Relaxed structures from a DFT study of these cases:
- rutile TiO2 with 4 Ce for Ti in 8 formula units; one quasi-random cell, stress-free
- anatase TiO2 with 4 Ce for Ti in 8 formula units; one quasi-random cell, stress-free
- α-PbO2-type TiO2 with 4 Ce for Ti in 8 formula units; one quasi-random cell, stress-free
- brookite TiO2 with 4 Ce for Ti in 8 formula units; one quasi-random cell, stress-free

They can include metastable forms, forms that only their symmetry keeps from distorting, and reference structures, such as a clean host or a free molecule. Many lattices were held, and may come from another functional. Learned potentials proposed many of the starting structures, and made any amorphous part.

A crystal, started in the rutile structure (4 Ce, 16 O and 4 Ti atoms), relaxed in PBEsol with the lattice free:
24
Lattice="5.086 5.0717 0.0136 4.5527 -4.5393 -0.1034 -4.7619 -0.3411 -6.637" pbc="T T T"
O 1.108 -3.364 -6.583
O -1.665 -1.996 -6.622
O 3.111 -1.59 -6.637
Ti 0.219 0.422 -6.607
Ce 0.338 4.27 -6.525
O 1.181 1.891 -6.297
Ti 2.117 -2.512 -5.372
O 0.945 -0.882 -5.437
O -1.021 0.731 -5.118
O 3.712 0.825 -5.091
Ti 2.642 2.433 -5.087
O 1.469 3.96 -4.588
O 1.589 -2.687 -3.522
Ce 0.083 -0.331 -3.485
O 1.581 1.357 -3.537
O 3.714 2.929 -3.482
Ce 4.899 0.8 -3.243
O 4.035 -1.325 -2.688
O 3.61 -3.866 -1.785
Ti 2.771 -2.142 -1.825
Ce 2.028 2.49 -1.8
O 1.199 -0.946 -1.698
O 6.026 0.07 -1.493
O 3.744 1.136 -1.371

A crystal, started in the rutile structure (4 Ce, 16 O and 4 Ti atoms), relaxed in r2SCAN+rVV10 with the lattice free:
24
Lattice="5.0599 5.0798 0.0192 4.5535 -4.5709 -0.0962 -4.7583 -0.3281 -6.651" pbc="T T T"
O -1.633 -1.952 -6.622
O 3.103 -1.606 -6.645
Ti 0.218 0.405 -6.62
O 1.097 -3.377 -6.548
Ce 0.315 4.281 -6.533
O 1.205 1.876 -6.357
Ti 2.117 -2.513 -5.357
O 0.946 -0.882 -5.421
O -1.017 0.758 -5.136
O 3.685 0.826 -5.102
Ti 2.63 2.442 -5.104
O 1.45 3.953 -4.599
O 1.592 -2.728 -3.509
Ce 0.045 -0.316 -3.485
O 1.561 1.361 -3.548
O 3.692 2.93 -3.484
Ce 4.874 0.781 -3.244
O 4 -1.35 -2.713
O 3.609 -3.863 -1.754
Ti 2.753 -2.144 -1.805
Ce 1.986 2.466 -1.793
O 1.21 -0.917 -1.71
O 6.003 0.021 -1.492
O 3.731 1.122 -1.361

A crystal, started in the rutile structure (4 Ce, 16 O and 4 Ti atoms), relaxed in LDA with the lattice free:
24
Lattice="5.016 5.0191 0.0196 4.4947 -4.4971 -0.1018 -4.7034 -0.3386 -6.5987" pbc="T T T"
O -1.615 -1.982 -6.576
O 3.058 -1.598 -6.623
Ti 0.197 0.417 -6.574
O 1.067 -3.337 -6.523
Ce 0.321 4.223 -6.484
O 1.158 1.89 -6.284
O 0.935 -0.872 -5.417
Ti 2.082 -2.482 -5.335
O -1.017 0.724 -5.082
O 3.643 0.79 -5.048
Ti 2.592 2.395 -5.046
O 1.457 3.917 -4.55
O 1.541 1.342 -3.556
O 1.561 -2.621 -3.485
Ce 0.079 -0.349 -3.466
O 3.656 2.878 -3.445
Ce 4.84 0.79 -3.216
O 4.043 -1.335 -2.647
O 3.557 -3.834 -1.776
Ti 2.747 -2.112 -1.794
Ce 1.955 2.446 -1.788
O 1.23 -0.879 -1.683
O 5.959 0.081 -1.471
O 3.664 1.091 -1.362

A crystal, started in the columbite structure (4 Ce, 16 O and 4 Ti atoms), loosely relaxed in PBEsol with the lattice free:
24
Lattice="0.0695 0.0642 5.2308 5.0519 5.2913 0.1388 -5.2101 5.4185 0.0187" pbc="T T T"
O -1.366 2.538 0.24
O 3.646 5 0.279
O 1.207 8.202 0.292
O -1.521 4.936 0.566
Ce 0.223 1.292 1.184
Ti 2.422 3.826 1.318
Ce -0.178 6.635 1.418
Ti -2.631 3.65 1.53
O -3.741 4.974 2.076
O 1.562 5.143 2.157
O 1.579 2.389 2.468
O -1.343 8.423 2.498
O 1.249 7.795 2.802
O -1.321 3.24 2.953
O 4.14 5.707 2.968
O -1.298 5.811 3.233
Ti -2.51 7.027 3.825
Ce -0.012 9.44 3.995
Ce 2.566 6.621 4.124
Ti -0.455 4.185 4.471
O -3.824 5.983 4.639
O 0.728 5.681 4.805
O -1.514 7.857 5.16
O 1.156 3.283 5.256

A crystal, started in the columbite structure (4 Ce, 16 O and 4 Ti atoms), relaxed in PBEsol with the lattice free:
24
Lattice="0.2329 0.0246 5.2416 4.9844 5.4825 0.2431 -5.1237 5.5976 -0.1888" pbc="T T T"
O 1.182 8.536 0.177
O -1.386 4.821 0.31
O -1.538 2.165 0.531
O 3.542 4.964 0.484
Ce 0.212 1.088 1.195
Ti -2.47 3.697 1.314
Ce -0.194 6.9 1.3
Ti 2.317 3.834 1.374
O -3.686 4.97 1.885
O 1.147 4.942 2.349
O 1.511 2.297 2.451
O -1.41 8.715 2.48
O 1.255 7.927 2.717
O -1.279 3.418 2.945
O 4.105 5.799 3.148
O -1.216 6.116 3.152
Ti -0.263 4.762 3.849
Ti -2.628 7.521 3.812
Ce 0.073 9.649 3.902
Ce 2.688 6.997 4.175
O -3.627 6.091 4.41
O 1.023 5.844 4.89
O -1.242 7.978 5.103
O 1.495 3.1 5.169

A crystal, started in the columbite structure (4 Ce, 16 O and 4 Ti atoms), loosely relaxed in r2SCAN+rVV10 with the lattice free:
24
Lattice="0.2132 0.0392 5.2427 5.0123 5.5247 0.2382 -5.0952 5.5875 -0.1552" pbc="T T T"
O 1.216 8.583 0.201
O -1.356 4.815 0.341
O 3.544 5.005 0.464
O -1.535 2.163 0.553
Ce 0.22 1.095 1.192
Ti -2.45 3.696 1.341
Ti 2.322 3.867 1.343
Ce -0.171 6.904 1.34
O -3.652 4.969 1.923
O 1.538 2.309 2.403
O 1.18 4.963 2.365
O -1.379 8.756 2.516
O 1.294 7.96 2.735
O -1.254 3.422 2.974
O 4.127 5.851 3.136
O -1.18 6.125 3.192
Ti -2.606 7.547 3.833
Ti -0.231 4.745 3.898
Ce 0.111 9.684 3.928
Ce 2.708 7.014 4.194
O -3.61 6.123 4.432
O 1.028 5.888 4.918
O 1.45 3.181 5.104
O -1.267 8.011 5.155

A crystal, started in the columbite structure (4 Ce, 16 O and 4 Ti atoms), loosely relaxed in LDA with the lattice free:
24
Lattice="0.2099 0.0453 5.1848 4.978 5.4333 0.2407 -5.0492 5.4838 -0.1449" pbc="T T T"
O 1.206 8.391 0.224
O -1.348 4.775 0.369
O 3.519 4.972 0.443
O -1.473 2.189 0.48
Ce 0.222 1.099 1.172
Ti -2.438 3.616 1.346
Ti 2.305 3.817 1.317
Ce -0.173 6.763 1.346
O -3.619 4.901 1.907
O 1.518 2.309 2.389
O 1.166 4.9 2.36
O -1.352 8.578 2.479
O 1.297 7.832 2.721
O -1.238 3.335 2.932
O 4.078 5.721 3.066
O -1.169 6.013 3.201
Ti -2.561 7.406 3.788
Ti -0.217 4.631 3.898
Ce 0.12 9.518 3.899
Ce 2.691 6.871 4.161
O -3.586 6.001 4.378
O 1.038 5.744 4.899
O 1.429 3.129 5.058
O -1.258 7.917 5.108

A crystal, started in the brookite structure (4 Ce, 16 O and 4 Ti atoms), relaxed in PBEsol with the lattice free:
24
Lattice="-0.0601 -0.1559 5.3887 -0.1518 5.647 -0.1648 -10.2455 0.255 0.1074" pbc="T T T"
O -7.932 2.69 0.237
O -7.421 5.312 0.284
Ce -1.524 5.371 0.719
Ce -4.063 2.403 0.783
O -9.893 1.266 0.993
O -5.602 3.885 1.019
O -0.118 3.633 1.62
Ti -8.934 2.737 1.888
O -4.957 0.754 1.96
Ti -6.681 5.305 2.016
O -2.493 1.333 2.181
O -2.956 4.306 2.37
O -7.612 1.071 2.694
O -7.753 3.966 2.997
Ti -3.776 0.056 3.291
O -9.868 2.101 3.497
Ce -1.461 2.901 3.454
O -5.466 4.873 3.708
O -0.472 4.709 4.264
O -5.413 2.208 4.417
Ce -8.7 0.576 4.565
Ti -6.577 3.539 4.731
O -2.889 0.773 4.783
O -2.657 3.545 5.153

A crystal, started in the brookite structure (4 Ce, 16 O and 4 Ti atoms), loosely relaxed in r2SCAN+rVV10 with the lattice free:
24
Lattice="-0.0667 -0.1557 5.3835 -0.1458 5.6492 -0.164 -10.2713 0.2439 0.1193" pbc="T T T"
O -7.947 2.678 0.224
O -7.436 5.305 0.288
Ce -1.51 5.375 0.748
Ce -4.076 2.412 0.809
O -9.925 1.275 0.977
O -5.64 3.858 1.04
O -10.37 3.891 1.719
O -4.955 0.72 1.948
Ti -8.951 2.735 1.876
Ti -6.688 5.313 2.014
O -2.495 1.33 2.204
O -2.975 4.294 2.401
O -7.618 1.085 2.687
O -7.781 3.981 3.004
Ti -3.793 0.044 3.317
O -9.891 2.08 3.482
Ce -1.466 2.874 3.495
O -5.487 4.886 3.729
O -0.488 4.708 4.244
O -5.415 2.213 4.397
Ce -8.73 0.537 4.541
Ti -6.601 3.52 4.722
O -2.888 0.78 4.793
O -2.678 3.56 5.173

A crystal, started in the brookite structure (4 Ce, 16 O and 4 Ti atoms), loosely relaxed in LDA with the lattice free:
24
Lattice="-0.0693 -0.1551 5.3389 -0.1436 5.5526 -0.1648 -10.1952 0.2377 0.124" pbc="T T T"
O -7.906 2.646 0.233
O -7.354 5.241 0.293
Ce -1.493 5.265 0.735
Ce -4.031 2.381 0.789
O -9.815 1.213 0.99
O -5.603 3.803 1.045
O -0.139 3.555 1.607
Ti -8.878 2.655 1.879
O -4.917 0.738 1.969
Ti -6.626 5.228 2.017
O -2.48 1.282 2.157
O -2.952 4.194 2.337
O -7.565 1.107 2.659
O -7.739 3.943 3.009
Ti -3.748 0.037 3.286
O -9.826 2.017 3.472
Ce -1.472 2.803 3.453
O -5.432 4.783 3.696
O -0.472 4.592 4.227
O -5.396 2.148 4.39
Ce -8.663 0.508 4.503
O -2.829 0.818 4.722
Ti -6.567 3.464 4.695
O -2.722 3.559 5.065
